Relaxed structures from a DFT study of HCl adsorbed on α-cristobalite SiO2(101) with 4.9 NH2 per nm²

They can include metastable forms and reference structures, such as a clean host or a free molecule. Learned potentials proposed many of the starting structures, and made any amorphous part.

A slab (ClH25N8O56Si32), relaxed in r2SCAN+rVV10 with the first 40 atoms held:
122
Lattice="12.8567 0 0 -2.0524 12.6918 0 0 0 26" pbc="T T F"
H 7.08 2.814 5
H 3.353 5.987 5
H -0.375 9.16 5
H 8.755 12.333 5
H 1.73 0.184 5.474
H 10.859 3.357 5.474
H 7.132 6.53 5.474
H 3.405 9.703 5.474
O 5.86 1.102 6.332
O 2.133 4.275 6.332
O 11.262 7.448 6.332
O 7.535 10.621 6.332
Si 6.589 2.542 6.355
Si 2.862 5.715 6.355
Si -0.866 8.888 6.355
Si 8.264 12.061 6.355
Si 2.254 0.294 6.843
O 9.267 0.518 6.773
Si 11.383 3.467 6.843
O 5.539 3.691 6.773
Si 7.656 6.64 6.843
O 1.812 6.864 6.773
Si 3.929 9.813 6.843
O 10.941 10.037 6.773
O 0 2.816 6.898
O 9.129 5.989 6.898
O 5.402 9.162 6.898
O 1.675 12.335 6.898
Si 5.232 0.017 7.345
O 2.383 1.84 7.29
Si 1.505 3.19 7.345
O 11.512 5.013 7.29
Si 10.634 6.363 7.345
O 7.785 8.186 7.29
Si 6.907 9.536 7.345
O 4.058 11.358 7.29
O 7.806 2.577 7.414
O 4.078 5.75 7.414
O 0.351 8.923 7.414
O 9.48 12.096 7.414
Si 9.105 1.722 7.848
Si 1.646 8.062 7.849
Si 10.781 11.239 7.85
O 10.41 2.672 7.867
Si 5.374 4.891 7.853
O 6.68 5.844 7.864
O 2.951 9.019 7.866
O -0.773 12.195 7.863
O 5.259 0.672 8.815
O 1.544 3.83 8.822
O 10.688 6.99 8.826
O 6.92 10.152 8.847
O 5.164 4.309 9.344
O 1.425 7.472 9.335
O 10.602 10.672 9.347
O 8.905 1.16 9.354
Si 4.642 0.436 10.277
O 0.164 2.198 10.337
Si 0.946 3.612 10.299
O 9.277 5.366 10.327
Si 10.079 6.772 10.299
Si 6.369 9.87 10.337
O 1.859 11.691 10.317
O 5.613 8.451 10.36
O -0.074 4.813 10.639
O 9.096 8.001 10.629
O 3.61 1.609 10.65
O 5.319 11.056 10.737
Si 9.495 1.355 10.85
Si 5.744 4.482 10.847
Si 2.013 7.639 10.833
O 7.218 3.83 10.941
O 3.472 6.965 10.928
Si -1.699 10.861 10.856
O 10.955 0.696 10.98
O -0.221 10.223 11.007
O 2.143 9.201 11.229
O 5.88 0.48 11.331
O 9.59 2.9 11.303
O 5.854 6.028 11.285
O -1.578 12.419 11.272
Si 12.479 1.097 11.392
O 2.149 3.638 11.378
Si 8.72 4.271 11.382
O 11.264 6.784 11.398
Si 4.966 7.388 11.407
O 7.546 9.927 11.437
Si 1.317 10.579 11.366
Si 5.134 12.317 11.702
Si 3.439 2.752 11.799
Si -0.281 5.925 11.807
Si 8.882 9.083 11.825
O 8.48 0.556 11.851
O 4.764 3.678 11.862
O 1.021 6.891 11.873
O 10.155 10.094 11.854
N 8.889 4.929 12.944
N 4.873 8.082 12.939
N 1.636 11.203 12.934
N -0.163 1.732 12.959
H -0.355 2.72 13.101
H 8.571 5.888 13.075
H 1.376 12.173 13.103
N 3.206 2 13.315
N -0.53 5.18 13.318
N 8.661 8.287 13.306
H 3.811 11.255 13.307
N 4.737 11.712 13.345
H 5.635 8.562 13.412
H 2.228 1.829 13.535
H 11.358 5.093 13.603
H 4.274 7.658 13.631
H 12.346 1.195 13.741
H 8.589 4.366 13.728
H 1.332 10.639 13.716
H 9.509 8.026 13.79
H 5.453 11.04 13.851
H 8.036 8.766 13.962
H 4.631 12.492 13.992
H 3.672 2.41 14.111
H 0.066 5.416 14.095
Cl 6.534 10.093 14.99
